Relaxed point defects in Cd4TeSe3 (Pmm2)

Each is one defect in a periodic cell, named by the atoms that it adds and removes. Nearby atoms may have rearranged, and its site needn't be the most stable one. Unless it was free, the lattice is the bulk crystal's, which may come from another functional.

As in place of one Te atom (AsCd24Se18Te5, charge +1), relaxed in r2SCAN+rVV10:
48
Lattice="0 8.7857 -6.1869 0 8.7857 6.1869 13.1736 0 0" pbc="T T T"
Te 11.002 8.784 -4.486
As 3.029 8.782 -4.298
Te 5.763 8.787 -4.318
Cd 11.015 6.424 -2.91
Cd 2.366 6.65 -2.906
Cd 2.341 10.911 -2.916
Cd 11.014 11.144 -2.913
Cd 6.482 6.51 -2.76
Cd 6.484 11.064 -2.769
Se 4.377 2.372 -1.531
Se 8.793 6.546 -1.455
Se 0.074 6.565 -1.495
Se 0.067 11.007 -1.488
Se 8.793 11.031 -1.459
Se 4.383 15.213 -1.495
Se 0.027 2.315 -1.41
Se 8.76 2.322 -1.405
Se 0.037 15.256 -1.414
Se 8.764 15.253 -1.41
Se 4.376 6.444 -1.185
Se 4.367 11.133 -1.21
Cd 0.001 8.782 -0.049
Cd 4.392 8.796 0.032
Cd 8.825 8.788 -0.042
Cd 0.034 4.488 0.156
Cd 8.772 4.462 0.207
Cd 0.026 13.09 0.159
Cd 8.765 13.113 0.204
Cd 4.378 4.282 0.323
Cd 4.372 13.268 0.326
Se 11.001 4.413 1.631
Se 10.992 13.159 1.633
Se 2.148 4.265 1.707
Se 6.618 4.306 1.72
Te 2.165 8.781 1.717
Te 6.638 8.785 1.689
Te 10.999 8.786 1.712
Se 2.141 13.307 1.709
Se 6.614 13.276 1.721
Cd 2.196 6.412 3.194
Cd 6.587 6.467 3.223
Cd 6.599 11.107 3.211
Cd 2.17 11.152 3.184
Cd 10.988 6.465 3.275
Cd 10.979 11.104 3.277
Cd 3.971 8.802 5.629
Cd 9.038 8.785 5.894
Cd 12.984 8.784 5.912

As in place of one Te atom (AsCd24Se18Te5, charge +3), loosely relaxed in r2SCAN+rVV10:
48
Lattice="0 8.7857 -6.1869 0 8.7857 6.1869 13.1736 0 0" pbc="T T T"
Te 6.805 8.816 -4.469
Te 11.06 8.436 -4.373
As 0.548 8.601 -4.059
Cd 10.811 10.9 -2.971
Cd 6.517 6.494 -2.91
Cd 6.695 11.139 -2.896
Cd 1.906 6.385 -2.742
Cd 2.585 11.513 -2.715
Cd 10.774 6.188 -2.602
Se 0.309 10.251 -2.277
Se 0.039 2.538 -1.582
Se 4.248 6.647 -1.542
Se 8.82 15.281 -1.467
Se 8.857 2.304 -1.402
Se 4.386 2.376 -1.408
Se 4.409 15.376 -1.393
Se 0.049 15.465 -1.444
Se 8.585 6.485 -1.265
Se 8.819 11.015 -1.329
Se 4.606 11.067 -1.273
Se 12.994 6.272 -1.183
Cd 0.058 8.636 -0.097
Cd 4.437 8.748 0.031
Cd 8.764 8.762 0.049
Cd 4.457 4.565 0.103
Cd 8.806 13.209 0.149
Cd 4.544 13.289 0.216
Cd 8.783 4.355 0.286
Cd 13.152 4.22 0.462
Cd 13.15 13.852 0.578
Te 11.054 8.772 1.609
Te 2.188 8.887 1.639
Se 2.279 13.304 1.611
Se 6.554 4.404 1.682
Se 2.291 4.494 1.663
Se 10.951 13.145 1.679
Se 6.678 13.207 1.704
Se 10.944 4.292 1.82
Te 6.591 8.825 1.76
Cd 10.994 6.514 3.237
Cd 2.265 6.625 3.248
Cd 10.972 11.005 3.214
Cd 2.274 11.179 3.181
Cd 6.604 6.49 3.256
Cd 6.629 11.135 3.311
Cd 0.244 9.098 5.756
Cd 4.948 8.885 5.865
Cd 8.863 8.772 5.963

As in place of one Te atom (AsCd24Se18Te5, charge +2, atomic moments summing to 0.5 μB), loosely relaxed in r2SCAN+rVV10:
48
Lattice="0 8.7857 -6.1869 0 8.7857 6.1869 13.1736 0 0" pbc="T T T"
Te 10.938 8.785 -4.469
Te 5.794 8.787 -4.212
As 3.177 8.787 -4.098
Cd 11.024 6.416 -2.93
Cd 2.36 6.516 -2.914
Cd 2.335 11.061 -2.93
Cd 11.024 11.154 -2.933
Cd 6.538 6.384 -2.754
Cd 6.546 11.191 -2.756
Se 4.341 2.377 -1.493
Se 8.816 6.549 -1.455
Se 0.083 6.57 -1.521
Se 0.075 11 -1.514
Se 8.82 11.027 -1.454
Se 4.346 15.204 -1.459
Se 0.002 2.316 -1.411
Se 8.742 2.32 -1.404
Se 8.737 15.249 -1.407
Se 0.002 15.261 -1.414
Se 4.397 6.457 -1.222
Se 4.39 11.103 -1.249
Cd 13.157 8.779 -0.073
Cd 8.823 8.787 -0.037
Cd 13.172 4.493 0.135
Cd 4.397 8.785 0.05
Cd 13.164 13.085 0.132
Cd 8.788 4.463 0.194
Cd 8.776 13.11 0.202
Cd 4.37 4.327 0.324
Cd 4.359 13.211 0.319
Se 10.995 4.423 1.628
Se 10.988 13.15 1.628
Se 2.135 4.345 1.68
Se 6.612 4.355 1.693
Te 2.151 8.787 1.686
Te 6.635 8.785 1.692
Te 11.001 8.783 1.7
Se 2.127 13.246 1.677
Se 6.599 13.217 1.696
Cd 2.156 6.47 3.213
Cd 6.563 6.484 3.24
Cd 2.138 11.114 3.195
Cd 6.581 11.084 3.237
Cd 10.954 6.47 3.267
Cd 10.958 11.098 3.263
Cd 4.294 8.8 5.646
Cd 9.038 8.782 5.873
Cd 12.813 8.787 5.857

As in place of one Te atom (AsCd48Se36Te11, charge -1), relaxed in r2SCAN+rVV10:
96
Lattice="0 8.7857 -12.3738 0 -8.7857 -12.3738 -13.1736 8.7857 0" pbc="T T T"
Se -6.594 4.402 -23.069
Cd -10.982 6.687 -21.612
Cd -6.586 2.303 -21.466
Cd -2.182 2.276 -21.457
Cd -6.606 6.511 -21.458
Se -4.391 2.275 -19.966
Se -13.148 6.515 -19.992
Se -8.815 6.515 -19.993
Se -13.147 11.057 -19.991
Cd -4.387 0.001 -18.599
Cd -13.172 8.786 -18.632
Cd -8.786 8.785 -18.633
Cd -13.169 4.416 -18.382
Cd -8.793 4.416 -18.383
Cd -4.394 4.394 -18.357
Cd -13.168 13.156 -18.382
Te -6.589 0.001 -16.88
Te -2.185 0 -16.878
Se -10.981 4.387 -16.878
Se -6.597 4.39 -16.882
Se -2.191 4.398 -16.882
Te -10.978 8.786 -16.882
Te -6.601 8.787 -16.878
Cd -6.616 -2.29 -15.266
Cd -2.197 -2.298 -15.28
Cd -10.981 2.299 -15.253
Cd -6.615 2.294 -15.267
Cd -2.197 2.298 -15.281
Cd -10.981 6.491 -15.281
Cd -6.591 6.489 -15.279
Cd -2.172 6.493 -15.268
Cd -10.98 11.082 -15.281
Cd -6.59 11.084 -15.279
Se -0.002 -6.543 -13.764
Se -4.396 -2.273 -13.791
Se -0.003 -2.275 -13.779
Se -8.785 2.245 -13.764
Se -4.396 2.275 -13.792
Se -0.002 2.273 -13.779
Se -8.785 6.513 -13.779
Se -4.391 6.513 -13.792
Se -0.002 6.543 -13.764
Se -8.785 11.063 -13.779
Cd -4.417 0.001 -12.415
Cd -0.001 0 -12.412
Cd -8.787 8.788 -12.414
Cd -4.373 8.786 -12.414
Cd -12.988 -0.001 -12.268
Cd -8.977 0.006 -12.265
Cd -4.393 -4.392 -12.178
Cd -13.156 4.373 -12.183
Cd -8.805 4.375 -12.183
Cd -4.394 4.394 -12.179
Cd -13.157 13.198 -12.184
Cd -8.804 13.202 -12.184
Se -2.193 -4.401 -10.694
As -10.983 0.001 -10.694
Te -6.615 0.002 -10.701
Te -2.205 0 -10.692
Se -10.98 4.364 -10.676
Se -6.594 4.385 -10.695
Se -2.194 4.401 -10.695
Te -10.98 8.786 -10.681
Te -6.585 8.787 -10.691
Te -2.175 8.786 -10.703
Se -10.981 13.207 -10.677
Cd -10.98 2.097 -9.236
Cd -2.201 -2.301 -9.093
Cd -6.604 2.277 -9.083
Cd -2.201 2.302 -9.092
Cd -10.98 6.466 -9.103
Cd -6.587 6.485 -9.092
Cd -2.184 6.51 -9.084
Cd -10.98 11.105 -9.104
Se -4.396 -2.273 -7.593
Se -0.003 -2.273 -7.597
Se -8.813 2.271 -7.617
Se -4.395 2.276 -7.592
Se -0.002 2.273 -7.597
Se -8.785 6.513 -7.596
Se -4.392 6.512 -7.592
Se -8.785 11.06 -7.597
Cd -4.398 0.001 -6.226
Cd -13.17 8.786 -6.232
Cd -8.789 8.786 -6.233
Cd -8.792 4.371 -6.008
Cd -4.395 4.394 -5.981
Te -2.199 0 -4.506
Se -10.98 4.401 -4.503
Se -6.598 4.399 -4.506
Se -2.191 4.388 -4.508
Te -10.978 8.786 -4.498
Cd -2.172 2.293 -2.893
Cd -10.979 6.489 -2.878
Se -4.391 2.274 -1.418
Se -8.785 6.547 -1.388

As in place of one Te atom (AsCd48Se36Te11, atomic moments summing to 0.6 μB), relaxed in r2SCAN+rVV10:
96
Lattice="0 8.7857 -12.3738 0 -8.7857 -12.3738 -13.1736 8.7857 0" pbc="T T T"
Se -6.591 4.398 -23.09
Cd -10.959 6.644 -21.579
Cd -6.587 2.304 -21.479
Cd -2.19 2.294 -21.476
Cd -6.6 6.497 -21.479
Se -4.39 2.269 -19.986
Se -13.143 6.522 -20.005
Se -8.797 6.519 -19.995
Se -13.165 11.054 -19.996
Cd -4.391 -0.001 -18.614
Cd -0.001 -0.003 -18.628
Cd -8.786 8.793 -18.631
Cd -13.17 4.413 -18.402
Cd -8.783 4.406 -18.395
Cd -4.394 4.394 -18.377
Cd -0.004 4.381 -18.396
Te -6.592 -0.001 -16.899
Te -2.197 0.002 -16.889
Se -10.978 4.402 -16.908
Se -6.593 4.386 -16.891
Se -2.194 4.402 -16.892
Te -10.978 8.787 -16.887
Te -6.593 8.786 -16.889
Cd -6.61 -2.294 -15.298
Cd -2.202 -2.296 -15.295
Cd -10.975 2.307 -15.309
Cd -6.612 2.286 -15.286
Cd -2.201 2.3 -15.291
Cd -10.979 6.488 -15.29
Cd -6.587 6.489 -15.291
Cd -2.174 6.501 -15.286
Cd -10.982 11.086 -15.29
Cd -6.587 11.084 -15.294
Se -4.408 -2.271 -13.807
Se -0.007 -2.266 -13.796
Se -8.802 2.248 -13.789
Se -13.161 2.269 -13.8
Se -4.405 2.272 -13.802
Se -0.006 2.284 -13.791
Se -8.782 6.505 -13.791
Se -4.382 6.517 -13.802
Se -8.782 11.055 -13.795
Se -13.158 15.327 -13.788
Cd -12.947 0.022 -12.391
Cd -9.02 -0.016 -12.393
Cd -4.455 -0.001 -12.436
Cd -0.01 0.008 -12.429
Cd -8.776 8.781 -12.43
Cd -4.333 8.788 -12.434
Cd -4.394 -4.392 -12.2
Cd -13.161 4.393 -12.193
Cd -8.806 4.376 -12.191
Cd -4.393 4.394 -12.195
Cd -13.155 13.199 -12.19
Cd -8.801 13.182 -12.193
Se -2.197 -4.395 -10.716
As -10.982 0.001 -10.651
Te -6.707 -0.002 -10.731
Te -2.246 0.002 -10.71
Se -10.985 4.366 -10.691
Se -6.594 4.386 -10.716
Se -2.194 4.402 -10.715
Te -10.978 8.787 -10.696
Te -6.544 8.785 -10.708
Te -2.082 8.792 -10.724
Se -10.976 13.207 -10.689
Cd -11.004 2.144 -9.208
Cd -2.201 -2.302 -9.106
Cd -6.618 2.287 -9.105
Cd -2.207 2.308 -9.106
Cd -10.98 6.466 -9.114
Cd -6.582 6.479 -9.106
Cd -2.171 6.499 -9.103
Cd -10.98 11.107 -9.113
Se -4.399 -2.267 -7.613
Se -0.005 -2.271 -7.617
Se -8.82 2.267 -7.634
Se -4.411 2.268 -7.621
Se -0.008 2.276 -7.62
Se -8.781 6.512 -7.62
Se -4.379 6.52 -7.62
Se -8.783 11.059 -7.617
Cd -0.002 0.003 -6.256
Cd -8.785 8.784 -6.257
Cd -4.399 0.003 -6.241
Cd -8.793 4.375 -6.03
Cd -4.395 4.394 -6.013
Te -2.198 0.002 -4.525
Se -10.983 4.386 -4.534
Se -6.597 4.393 -4.532
Se -2.193 4.394 -4.532
Te -10.98 8.787 -4.527
Cd -2.178 2.296 -2.924
Cd -10.985 6.481 -2.935
Se -4.381 2.272 -1.432
Se -8.8 6.52 -1.426

Sb in place of one Te atom (Cd24SbSe18Te5, charge +1), relaxed in r2SCAN+rVV10:
48
Lattice="0 8.7857 -6.1869 0 8.7857 6.1869 13.1736 0 0" pbc="T T T"
Te 11.348 8.779 -4.54
Te 5.635 8.791 -4.42
Sb 2.7 8.781 -4.237
Cd 10.958 11.076 -2.952
Cd 10.963 6.48 -2.943
Cd 2.215 6.454 -2.778
Cd 6.415 6.505 -2.844
Cd 2.192 11.106 -2.793
Cd 6.416 11.072 -2.84
Se 4.37 2.412 -1.551
Se 8.725 6.573 -1.514
Se 8.726 11.002 -1.515
Se 4.376 15.18 -1.525
Se 0.033 2.255 -1.399
Se 8.785 2.292 -1.37
Se 13.127 6.523 -1.401
Se 13.119 11.049 -1.402
Se 0.036 15.319 -1.392
Se 8.791 15.282 -1.373
Se 4.355 6.444 -1.209
Se 4.339 11.135 -1.228
Cd 8.795 8.787 -0.062
Cd 4.366 8.795 0.019
Cd 13.158 8.785 -0.019
Cd 13.15 4.394 0.173
Cd 8.797 4.489 0.163
Cd 8.794 13.087 0.163
Cd 13.144 13.176 0.173
Cd 4.41 4.305 0.333
Cd 4.402 13.258 0.33
Se 2.148 4.307 1.667
Se 6.648 4.344 1.711
Se 10.968 4.412 1.67
Te 2.164 8.78 1.722
Te 6.614 8.787 1.679
Te 10.953 8.783 1.701
Se 6.642 13.236 1.705
Se 10.963 13.153 1.671
Se 2.142 13.269 1.666
Cd 2.147 6.408 3.197
Cd 6.63 11.083 3.24
Cd 2.134 11.157 3.181
Cd 6.625 6.494 3.25
Cd 11.007 6.486 3.294
Cd 10.997 11.076 3.296
Cd 4.04 8.802 5.516
Cd 9.383 8.787 5.884
Cd 0.527 8.79 6.104

Sb in place of one Te atom (Cd24SbSe18Te5, charge +3), relaxed in r2SCAN+rVV10:
48
Lattice="0 8.7857 -6.1869 0 8.7857 6.1869 13.1736 0 0" pbc="T T T"
Te 11.189 8.509 -4.461
Te 6.77 8.8 -4.459
Sb 0.855 8.96 -4.051
Cd 10.837 10.935 -2.954
Cd 6.523 6.474 -2.903
Cd 6.69 11.141 -2.919
Cd 1.964 6.578 -2.822
Cd 10.872 6.248 -2.673
Cd 2.52 11.63 -2.606
Se 0.237 10.45 -1.952
Se 13.169 2.495 -1.575
Se 4.277 6.603 -1.516
Se 0.07 15.296 -1.494
Se 8.847 2.292 -1.408
Se 4.394 2.351 -1.395
Se 4.421 15.331 -1.373
Se 8.825 15.275 -1.433
Se 8.66 6.497 -1.346
Se 4.598 11.037 -1.296
Se 8.811 10.983 -1.348
Se 13.058 6.258 -1.224
Cd 0.026 8.554 0.002
Cd 4.433 8.721 0.021
Cd 8.759 8.73 0.039
Cd 4.457 4.525 0.124
Cd 8.767 13.168 0.139
Cd 8.769 4.381 0.227
Cd 4.522 13.227 0.231
Cd 13.147 4.215 0.435
Cd 0.03 13.726 0.582
Se 10.94 13.171 1.635
Se 6.575 4.415 1.676
Se 2.276 4.485 1.658
Te 11.008 8.749 1.67
Te 2.204 8.895 1.661
Se 6.664 13.182 1.711
Se 2.306 13.31 1.689
Se 10.924 4.278 1.767
Te 6.588 8.8 1.752
Cd 10.97 6.447 3.236
Cd 2.322 6.626 3.224
Cd 10.944 11.061 3.18
Cd 2.261 11.172 3.235
Cd 6.618 6.484 3.276
Cd 6.623 11.105 3.307
Cd 12.997 8.939 5.515
Cd 4.91 8.855 5.877
Cd 8.812 8.776 5.982

Sb in place of one Te atom (Cd24SbSe18Te5, charge +2, atomic moments summing to 0.5 μB), relaxed in r2SCAN+rVV10:
48
Lattice="0 8.7857 -6.1869 0 8.7857 6.1869 13.1736 0 0" pbc="T T T"
Te 11.357 8.787 -4.539
Te 5.614 8.79 -4.433
Sb 2.739 8.784 -4.265
Cd 10.938 6.484 -2.97
Cd 10.941 11.088 -2.972
Cd 6.439 6.468 -2.839
Cd 6.448 11.103 -2.845
Cd 2.183 6.385 -2.619
Cd 2.161 11.18 -2.627
Se 4.372 2.418 -1.584
Se 4.37 15.151 -1.564
Se 8.726 6.577 -1.515
Se 8.729 11.002 -1.516
Se 0.047 2.267 -1.427
Se 8.782 2.293 -1.363
Se 13.08 6.54 -1.373
Se 13.071 11.054 -1.36
Se 0.045 15.314 -1.417
Se 8.792 15.284 -1.368
Se 4.372 6.459 -1.2
Se 4.37 11.098 -1.222
Cd 8.789 8.789 -0.07
Cd 13.143 8.793 0.024
Cd 4.371 8.785 0.073
Cd 13.132 4.375 0.172
Cd 8.809 4.488 0.153
Cd 8.802 13.093 0.153
Cd 13.123 13.214 0.19
Cd 4.424 4.282 0.317
Cd 4.406 13.258 0.31
Se 2.155 4.199 1.651
Se 6.651 4.346 1.691
Se 10.967 4.426 1.67
Te 2.159 8.776 1.737
Te 6.626 8.785 1.687
Te 10.93 8.787 1.702
Se 10.953 13.145 1.679
Se 6.637 13.235 1.681
Se 2.15 13.366 1.661
Cd 2.138 11.194 3.148
Cd 2.139 6.358 3.162
Cd 6.645 6.491 3.245
Cd 6.653 11.089 3.228
Cd 10.993 6.5 3.29
Cd 10.984 11.069 3.3
Cd 4.141 8.789 5.432
Cd 9.399 8.788 5.873
Cd 0.472 8.793 6.061

Sb in place of one Te atom (Cd48SbSe36Te11, charge -1), relaxed in r2SCAN+rVV10:
96
Lattice="0 8.7857 -12.3738 0 -8.7857 -12.3738 -13.1736 8.7857 0" pbc="T T T"
Se -6.59 4.401 -23.067
Cd -6.588 2.304 -21.464
Cd -2.18 2.278 -21.462
Cd -6.601 6.51 -21.463
Cd -10.98 6.576 -21.518
Se -0.002 -2.29 -19.956
Se -4.391 2.272 -19.973
Se 0.001 2.291 -19.957
Se -8.78 6.497 -19.957
Cd -4.385 0.001 -18.604
Cd -13.171 8.787 -18.627
Cd -8.781 8.786 -18.628
Cd -0.003 -4.391 -18.358
Cd -8.778 4.397 -18.359
Cd -4.389 4.396 -18.376
Cd -0.002 4.391 -18.359
Te -6.578 0.002 -16.877
Te -2.188 0 -16.878
Se -10.977 4.385 -16.875
Se -6.574 4.399 -16.883
Se -2.205 4.392 -16.883
Te -10.976 8.787 -16.885
Te -6.592 8.788 -16.875
Cd -6.58 -2.299 -15.278
Cd -2.188 -2.296 -15.279
Cd -10.979 2.297 -15.251
Cd -6.578 2.304 -15.281
Cd -2.188 2.297 -15.28
Cd -10.976 6.492 -15.282
Cd -6.59 6.492 -15.277
Cd -2.197 6.486 -15.278
Cd -10.975 11.082 -15.282
Cd -6.59 11.083 -15.275
Se -0.02 -6.515 -13.792
Se -4.379 -2.273 -13.783
Se -8.757 2.28 -13.799
Se -4.379 2.276 -13.785
Se -13.169 6.51 -13.781
Se -8.784 6.515 -13.78
Se -4.398 6.514 -13.783
Se -0.021 6.512 -13.795
Se -13.169 11.059 -13.782
Se -8.784 11.064 -13.779
Cd -13.083 -0.004 -12.354
Cd -8.856 0.008 -12.367
Cd -4.377 0.002 -12.413
Cd -13.162 8.785 -12.422
Cd -8.787 8.79 -12.419
Cd -4.398 8.786 -12.41
Cd -4.39 -4.392 -12.174
Cd -13.154 4.376 -12.179
Cd -8.799 4.38 -12.179
Cd -4.39 4.394 -12.174
Cd -13.155 13.193 -12.18
Cd -8.799 13.2 -12.179
Se -2.189 -4.399 -10.693
Sb -10.964 0 -10.691
Te -6.569 0.002 -10.7
Te -2.174 0 -10.687
Se -10.976 4.405 -10.679
Se -6.59 4.388 -10.693
Se -2.19 4.399 -10.693
Te -10.976 8.786 -10.686
Te -6.602 8.787 -10.684
Te -2.206 8.785 -10.699
Se -10.978 13.168 -10.679
Cd -2.193 -2.301 -9.092
Cd -10.974 2.211 -9.144
Cd -6.598 2.28 -9.088
Cd -2.192 2.301 -9.091
Cd -10.977 6.49 -9.092
Cd -6.589 6.485 -9.09
Cd -2.184 6.507 -9.087
Cd -10.977 11.083 -9.092
Se -4.389 -2.269 -7.601
Se 0 -2.269 -7.59
Se -8.777 2.292 -7.581
Se -4.387 2.272 -7.598
Se 0.001 2.27 -7.59
Se -8.782 6.518 -7.589
Se -4.393 6.515 -7.597
Se -8.781 11.056 -7.589
Cd -4.396 0.001 -6.229
Cd -13.17 8.786 -6.224
Cd -8.783 8.787 -6.223
Cd -8.776 4.392 -5.984
Cd -4.389 4.392 -5.998
Te -2.202 0 -4.505
Se -10.976 4.403 -4.5
Se -6.574 4.392 -4.506
Se -2.205 4.393 -4.506
Te -10.976 8.787 -4.493
Cd -2.196 2.299 -2.902
Cd -10.976 6.491 -2.877
Se -4.398 2.274 -1.408
Se -8.757 6.516 -1.422

Sb in place of one Te atom (Cd48SbSe36Te11, atomic moments summing to 0.6 μB), relaxed in r2SCAN+rVV10:
96
Lattice="0 8.7857 -12.3738 0 -8.7857 -12.3738 -13.1736 8.7857 0" pbc="T T T"
Se -6.59 4.397 -23.098
Cd -6.591 2.304 -21.489
Cd -2.191 2.297 -21.491
Cd -10.958 6.528 -21.493
Cd -6.596 6.497 -21.494
Se 0.001 -2.278 -19.982
Se -4.391 2.267 -20.003
Se -0.021 2.286 -19.971
Se -8.765 6.504 -19.97
Cd -4.391 0.001 -18.626
Cd -0.003 -0.001 -18.625
Cd -8.781 8.793 -18.626
Cd -0.009 -4.391 -18.393
Cd -8.77 4.388 -18.385
Cd -4.393 4.396 -18.402
Cd -0.015 4.401 -18.385
Te -6.589 0 -16.904
Te -2.201 0.003 -16.893
Se -10.978 4.41 -16.922
Se -6.575 4.394 -16.901
Se -2.211 4.397 -16.902
Te -10.977 8.788 -16.897
Te -6.586 8.787 -16.892
Cd -6.581 -2.3 -15.319
Cd -2.198 -2.294 -15.301
Cd -10.975 2.312 -15.331
Cd -6.583 2.295 -15.308
Cd -2.196 2.3 -15.297
Cd -10.979 6.493 -15.299
Cd -6.59 6.49 -15.296
Cd -2.202 6.496 -15.309
Cd -10.981 11.084 -15.298
Cd -6.59 11.084 -15.3
Se -0.003 -6.474 -13.844
Se -4.398 -2.27 -13.809
Se -0.004 -2.263 -13.804
Se -8.786 2.289 -13.833
Se -4.396 2.273 -13.804
Se -0.002 2.283 -13.799
Se -8.784 6.51 -13.8
Se -4.39 6.518 -13.804
Se -0.001 6.505 -13.83
Se -8.784 11.055 -13.803
Cd -8.914 -0.015 -12.532
Cd -4.439 0.001 -12.441
Cd -0.008 0.009 -12.436
Cd -8.779 8.783 -12.436
Cd -4.351 8.789 -12.439
Cd -4.394 -4.391 -12.206
Cd -13.162 4.405 -12.195
Cd -8.803 4.389 -12.194
Cd -4.393 4.395 -12.202
Cd -13.157 13.19 -12.193
Cd -8.799 13.174 -12.196
Se -2.197 -4.392 -10.724
Sb -10.981 0 -10.662
Te -6.705 0 -10.743
Te -2.236 0.003 -10.718
Se -10.984 4.406 -10.7
Se -6.593 4.389 -10.724
Se -2.194 4.401 -10.724
Te -10.98 8.788 -10.712
Te -6.554 8.786 -10.715
Te -2.086 8.791 -10.74
Se -10.976 13.168 -10.699
Cd -2.196 -2.299 -9.116
Cd -11.004 2.258 -9.124
Cd -6.612 2.291 -9.119
Cd -2.201 2.307 -9.117
Cd -10.979 6.492 -9.114
Cd -6.587 6.482 -9.116
Cd -2.176 6.498 -9.118
Cd -10.98 11.082 -9.113
Se -4.396 -2.262 -7.631
Se -0.004 -2.268 -7.621
Se -8.79 2.283 -7.611
Se -4.406 2.266 -7.637
Se -0.007 2.273 -7.623
Se -8.78 6.516 -7.623
Se -4.382 6.525 -7.637
Se -8.782 11.057 -7.621
Cd -4.398 0.004 -6.253
Cd -0.004 0.004 -6.259
Cd -8.781 8.785 -6.259
Cd -8.779 4.394 -6.02
Cd -4.394 4.395 -6.038
Te -2.199 0.005 -4.531
Se -10.982 4.382 -4.547
Se -6.578 4.388 -4.541
Se -2.21 4.402 -4.541
Te -10.979 8.789 -4.534
Cd -10.985 6.48 -2.956
Cd -2.207 2.305 -2.946
Se -8.784 6.481 -1.471
Se -4.389 2.274 -1.434
Cd -13.053 8.811 -0.154

Ag in place of one Cd atom (AgCd23Se18Te6, charge +1), loosely relaxed in r2SCAN+rVV10:
48
Lattice="0 8.7857 -6.1869 0 8.7857 6.1869 13.1736 0 0" pbc="T T T"
Te 6.565 8.784 -4.509
Te 1.443 8.785 -4.419
Te 11.738 8.78 -4.426
Cd 6.591 6.437 -2.924
Cd 6.59 11.129 -2.925
Cd 2.089 6.507 -2.785
Cd 11.104 6.501 -2.791
Cd 2.093 11.061 -2.795
Cd 11.083 11.054 -2.797
Se -0.001 2.43 -1.508
Se 4.383 6.559 -1.454
Se 8.804 6.556 -1.463
Se 4.383 11.016 -1.457
Se 8.796 11.014 -1.456
Se 0.004 15.173 -1.468
Se 4.358 2.326 -1.417
Se 8.806 2.318 -1.411
Se 4.368 15.252 -1.419
Se 8.819 15.252 -1.415
Se 0.006 6.475 -1.184
Se 0.002 11.105 -1.206
Cd 4.401 8.787 -0.018
Cd 8.779 8.781 -0.021
Cd 0.004 8.797 0.078
Cd 4.386 4.459 0.19
Cd 8.802 4.46 0.186
Cd 4.378 13.117 0.185
Cd 8.791 13.116 0.187
Cd 0.01 4.302 0.323
Cd 13.167 13.257 0.321
Se 6.594 4.415 1.645
Se 6.584 13.155 1.645
Se 2.245 4.306 1.713
Se 10.942 4.299 1.709
Te 2.24 8.785 1.728
Te 6.59 8.786 1.716
Te 10.939 8.779 1.726
Se 2.236 13.278 1.703
Se 10.93 13.265 1.711
Cd 2.164 6.443 3.245
Cd 11.021 6.436 3.24
Cd 2.171 11.135 3.224
Cd 10.994 11.12 3.235
Cd 6.595 6.471 3.286
Cd 6.583 11.098 3.287
Ag 0.003 8.811 5.412
Cd 4.574 8.788 5.883
Cd 8.568 8.782 5.891

Ag in place of one Cd atom (AgCd23Se18Te6, charge +3), relaxed in r2SCAN+rVV10:
48
Lattice="0 8.7857 -6.1869 0 8.7857 6.1869 13.1736 0 0" pbc="T T T"
Te 1.441 8.774 -4.51
Te 6.598 8.782 -4.465
Te 11.717 8.78 -4.512
Cd 6.606 6.421 -2.925
Cd 2.137 6.479 -2.861
Cd 2.116 11.068 -2.86
Cd 6.589 11.142 -2.93
Cd 11.059 11.064 -2.854
Cd 11.083 6.493 -2.838
Se 4.382 6.561 -1.473
Se 8.822 6.55 -1.469
Se 4.372 11.019 -1.478
Se 8.808 11.018 -1.473
Se 4.366 2.326 -1.372
Se 8.786 2.327 -1.372
Se 13.148 2.433 -1.426
Se 4.371 15.246 -1.368
Se 13.158 15.153 -1.431
Se 8.794 15.25 -1.38
Se 0.032 6.526 -1.27
Se 0.006 11.047 -1.28
Cd 4.401 8.791 -0.066
Cd 8.75 8.781 -0.068
Cd 0.019 8.788 0.075
Cd 4.391 4.484 0.203
Cd 8.795 4.479 0.213
Cd 4.379 13.085 0.212
Cd 8.79 13.094 0.203
Cd 0.008 4.411 0.331
Cd 13.156 13.156 0.314
Se 6.585 13.141 1.649
Se 2.232 4.365 1.719
Se 6.592 4.435 1.656
Se 10.964 4.372 1.731
Te 6.581 8.795 1.717
Te 10.929 8.8 1.709
Se 2.206 13.197 1.712
Se 10.949 13.214 1.723
Te 2.257 8.785 1.753
Cd 2.198 6.463 3.309
Cd 6.58 6.477 3.306
Cd 10.951 6.5 3.283
Cd 2.187 11.101 3.314
Cd 6.574 11.104 3.305
Cd 10.942 11.094 3.285
Ag 0.046 8.793 5.332
Cd 4.649 8.786 5.909
Cd 8.559 8.786 5.917

Ag in place of one Cd atom (AgCd23Se18Te6, charge +2, atomic moments summing to 0.7 μB), relaxed in r2SCAN+rVV10:
48
Lattice="0 8.7857 -6.1869 0 8.7857 6.1869 13.1736 0 0" pbc="T T T"
Te 1.458 8.783 -4.479
Te 6.573 8.783 -4.485
Te 11.738 8.78 -4.487
Cd 6.594 6.43 -2.924
Cd 6.589 11.133 -2.924
Cd 2.121 6.491 -2.822
Cd 11.081 6.491 -2.821
Cd 2.114 11.07 -2.828
Cd 11.065 11.065 -2.834
Se 4.382 6.565 -1.459
Se 8.81 6.559 -1.468
Se 4.377 11.012 -1.464
Se 8.804 11.009 -1.466
Se 4.366 2.331 -1.396
Se 8.796 2.325 -1.389
Se 13.163 2.437 -1.447
Se 4.373 15.245 -1.391
Se 8.803 15.248 -1.39
Se 13.172 15.161 -1.437
Se 0.002 11.068 -1.26
Se 0.013 6.513 -1.246
Cd 4.408 8.789 -0.023
Cd 8.762 8.781 -0.03
Cd 0.008 8.795 0.086
Cd 4.388 4.474 0.197
Cd 8.797 4.475 0.197
Cd 4.377 13.097 0.199
Cd 8.79 13.096 0.195
Cd 0.007 4.386 0.335
Cd 13.163 13.184 0.32
Se 6.593 4.419 1.648
Se 6.584 13.151 1.644
Se 2.235 4.345 1.719
Se 10.952 4.349 1.721
Te 2.241 8.786 1.736
Te 6.589 8.787 1.722
Te 10.936 8.785 1.722
Se 2.217 13.229 1.713
Se 10.944 13.226 1.72
Cd 2.194 6.465 3.277
Cd 6.589 6.468 3.287
Cd 10.978 6.475 3.272
Cd 2.187 11.106 3.272
Cd 6.582 11.102 3.287
Cd 10.965 11.092 3.266
Ag 0.025 8.801 5.357
Cd 4.619 8.789 5.885
Cd 8.532 8.785 5.892
